Crystal record: YCuIn3 (I4mm)

This crystal was derived from LaCuIn3 (I4mm; itself a constructed crystal) by replacing La by Y.

How was it computed?
Structure relaxed by r2SCAN in our DFT code. Relaxed separately: PBEsol (our DFT code).

Computing times, on virtual CPUs of a shared Intel Xeon server
Method | k-points | One run
r2SCAN (our DFT code) | 9×9×9 | 2.1 min on 1 CPU
PBEsol (our DFT code) | 9×9×9 | 75 s on 1 CPU
MS-PBEl (VASP) | 9×9×9 | not given
r2SCAN+SOC (our DFT code) | 9×9×9 | 2.5 min on 2 CPUs
HSE06 (our DFT code) | 7×7×7 | 2.7 min on 4 CPUs
HSEsol (our DFT code) | 7×7×7 | 2.4 min on 4 CPUs
One run is the wall time to compute the 5-atom cell from scratch, at fixed geometry with those k-points, plus any analysis of its bands, orbitals and charges, which differs between methods.

The plasma energy is the unscreened one, from the bands' slopes on the Fermi surface, which was sampled on a fine grid of its own, and not on the k-mesh. It is not the plasmon's energy, which is shifted by transitions between bands. Among metals that have been measured, Drude fits to optical data mostly come within 10% of such values for simple and noble metals. They are up to about 40% lower for transition metals and their compounds, and lower still for strongly correlated ones. The mean over directions is a root mean square, and can be far from the value in any one direction: here the values in the basal plane and along c differ by a factor of up to 1.8. The resistivity is only the part that phonons cause in a perfect, ordered crystal, by the Boltzmann equation with harmonic phonons and no thermal expansion. In tests, half of 74 compounds measured 1.1 to 2 times r2SCAN's value, or 1.2 to 2.1 times PBEsol's, in part from their defects. A quarter measured more, carbides often several times as much, and a few about a third less than was computed. The mean over directions is the inverse of the mean conductivity, and is near a polycrystal's value.

What does the calculation predict?
Property | r2SCAN | PBEsol
Formation energy (eV/atom) | −0.352 | −0.287
Volume per atom (Å³) | 22.61 | 22.05
Resistivity from phonons at 300 K (mean over directions), in μΩ cm | 18.8 | 20.7
Drude plasma energy (mean over directions), in eV | 4.05 | 4.03

It has no band gap in r2SCAN, and the states at the Fermi level are mainly Y d and In p. It has none in HSE06 or HSEsol either.

What is known of its stability?
At 0 K, r2SCAN finds no imaginary vibration in a supercell of 135 atoms.

Where are the atoms?
The crystal is tetragonal (I4mm). Its primitive cell in extended XYZ format, in Å:
5
Lattice="0 -4.3653 0 -4.3653 0 0 2.1826 -2.1826 -5.933" pbc="T T T"
Cu -2.183 -2.183 -1.4
In 0 -4.365 -4.868
In -2.183 -4.365 -2.861
In 0 -2.183 -2.861
Y 0 -4.365 -0.164